Relaxed structures: Tl2MnSiSe4

Films of Tl2MnSiSe4 with (100) faces were cut to different thicknesses. Each has the bulk's composition, and bare surfaces. Indices refer to the conventional cell of the ordered crystal (I-42m). The in-plane lattice was held at the bulk's, and all atoms relaxed.

The (100) surface of Tl2MnSiSe4 (I-42m), 4.0 Å film, spin-polarized, not the ground state, relaxed in HSE06:
8
Lattice="8.1451 0 0 0 6.5584 0 0 0 15.5578" pbc="T T F"
Se 2.739 1.417 6.555
Se 5.406 5.142 6.555
Tl 0 0 7.779
Si 4.073 0 7.779
Tl 0 3.279 7.779
Mn 4.073 3.279 7.779
Se 5.406 1.417 9.003
Se 2.739 5.142 9.003

The (100) surface of Tl2MnSiSe4 (I-42m), 4.0 Å film, spin-polarized, not the ground state, relaxed in PBEsol:
8
Lattice="7.9385 0 0 0 6.3893 0 0 0 15.5578" pbc="T T F"
Se 2.657 1.422 6.533
Se 5.281 4.967 6.533
Tl 0 0 7.779
Si 3.969 0 7.779
Tl 0 3.195 7.779
Mn 3.969 3.195 7.779
Se 5.281 1.422 9.025
Se 2.657 4.967 9.025

The (100) surface of Tl2MnSiSe4 (I-42m), 4.0 Å film, spin-polarized, not the ground state, relaxed in r2SCAN:
8
Lattice="8.114 0 0 0 6.5177 0 0 0 15.5578" pbc="T T F"
Se 2.729 1.421 6.549
Se 5.385 5.096 6.549
Tl 0 0 7.779
Si 4.057 0 7.779
Tl 0 3.259 7.779
Mn 4.057 3.259 7.779
Se 5.385 1.421 9.009
Se 2.729 5.096 9.009

The (100) surface of Tl2MnSiSe4 (I-42m), 7.9 Å film, spin-polarized, not the ground state, relaxed in HSE06:
16
Lattice="8.1451 0 0 0 6.5584 0 0 0 19.5273" pbc="T T F"
Se 2.761 1.399 6.443
Se 5.384 5.16 6.443
Si 4.073 0 7.645
Mn 4.073 3.279 7.609
Tl 0 0 7.804
Tl 0 3.279 8.063
Se 5.335 1.422 8.98
Se 2.81 5.136 8.98
Se 1.262 1.857 10.548
Se 6.883 4.701 10.548
Tl 4.073 0 11.464
Tl 4.073 3.279 11.723
Mn 0 0 11.918
Si 0 3.279 11.882
Se 6.834 1.881 13.084
Se 1.311 4.678 13.084

The (100) surface of Tl2MnSiSe4 (I-42m), 7.9 Å film, spin-polarized, not the ground state, relaxed in PBEsol:
16
Lattice="7.9385 0 0 0 6.3893 0 0 0 19.5273" pbc="T T F"
Se 2.682 1.418 6.527
Se 5.257 4.971 6.527
Si 3.969 0 7.745
Mn 3.969 3.195 7.751
Tl 0 0 7.918
Tl 0 3.195 7.938
Se 5.244 1.419 9.083
Se 2.695 4.97 9.083
Se 1.274 1.776 10.444
Se 6.664 4.613 10.444
Tl 3.969 0 11.589
Tl 3.969 3.195 11.609
Mn 0 0 11.777
Si 0 3.195 11.783
Se 6.651 1.777 13
Se 1.288 4.613 13

The (100) surface of Tl2MnSiSe4 (I-42m), 7.9 Å film, spin-polarized, not the ground state, relaxed in r2SCAN:
16
Lattice="8.114 0 0 0 6.5177 0 0 0 19.5273" pbc="T T F"
Se 2.752 1.405 6.467
Se 5.362 5.113 6.467
Mn 4.057 3.259 7.643
Si 4.057 0 7.673
Tl 0 0 7.865
Tl 0 3.259 7.998
Se 5.321 1.428 9.009
Se 2.793 5.09 9.009
Se 1.264 1.831 10.518
Se 6.85 4.687 10.518
Tl 4.057 0 11.529
Tl 4.057 3.259 11.662
Mn 0 0 11.884
Si 0 3.259 11.854
Se 6.809 1.854 13.06
Se 1.305 4.664 13.06

The (100) surface of Tl2MnSiSe4 (I-42m), 11.9 Å film, spin-polarized, not the ground state, relaxed in HSE06:
24
Lattice="8.1451 0 0 0 6.5584 0 0 0 23.4968" pbc="T T F"
Se 2.773 1.4 6.457
Se 5.372 5.158 6.457
Mn 4.073 3.279 7.645
Tl 0 0 7.712
Si 4.073 0 7.683
Tl 0 3.279 7.904
Se 5.36 1.422 8.982
Se 2.785 5.136 8.982
Se 1.266 1.869 10.461
Se 6.88 4.689 10.461
Mn 0 0 11.748
Tl 4.073 0 11.748
Si 0 3.279 11.748
Tl 4.073 3.279 11.748
Se 6.88 1.869 13.036
Se 1.266 4.689 13.036
Se 2.785 1.422 14.514
Se 5.36 5.136 14.514
Tl 0 3.279 15.593
Tl 0 0 15.785
Si 4.073 0 15.814
Mn 4.073 3.279 15.852
Se 5.372 1.4 17.04
Se 2.773 5.158 17.04

The (100) surface of Tl2MnSiSe4 (I-42m), 11.9 Å film, spin-polarized, not the ground state, relaxed in PBEsol:
24
Lattice="7.9385 0 0 0 6.3893 0 0 0 23.4968" pbc="T T F"
Se 2.687 1.417 6.556
Se 5.252 4.972 6.556
Si 3.969 0 7.787
Mn 3.969 3.195 7.785
Tl 0 0 7.871
Tl 0 3.195 7.91
Se 5.263 1.426 9.093
Se 2.675 4.964 9.093
Se 1.269 1.776 10.455
Se 6.67 4.614 10.455
Mn 0 0 11.748
Tl 3.969 0 11.748
Si 0 3.195 11.748
Tl 3.969 3.195 11.748
Se 6.67 1.776 13.042
Se 1.269 4.614 13.042
Se 2.675 1.426 14.403
Se 5.263 4.964 14.403
Tl 0 0 15.626
Tl 0 3.195 15.587
Si 3.969 0 15.709
Mn 3.969 3.195 15.712
Se 5.252 1.417 16.941
Se 2.687 4.972 16.941

The (100) surface of Tl2MnSiSe4 (I-42m), 11.9 Å film, spin-polarized, not the ground state, relaxed in r2SCAN:
24
Lattice="8.114 0 0 0 6.5177 0 0 0 23.4968" pbc="T T F"
Se 2.762 1.407 6.471
Se 5.352 5.111 6.471
Si 4.057 0 7.697
Mn 4.057 3.259 7.667
Tl 0 0 7.756
Tl 0 3.259 7.881
Se 5.346 1.429 8.999
Se 2.768 5.089 8.999
Se 1.265 1.842 10.459
Se 6.849 4.676 10.459
Mn 0 0 11.748
Tl 4.057 0 11.748
Si 0 3.259 11.748
Tl 4.057 3.259 11.748
Se 6.849 1.842 13.037
Se 1.265 4.676 13.037
Se 2.768 1.429 14.498
Se 5.346 5.089 14.498
Tl 0 3.259 15.616
Tl 0 0 15.74
Si 4.057 0 15.8
Mn 4.057 3.259 15.83
Se 5.352 1.407 17.026
Se 2.762 5.111 17.026
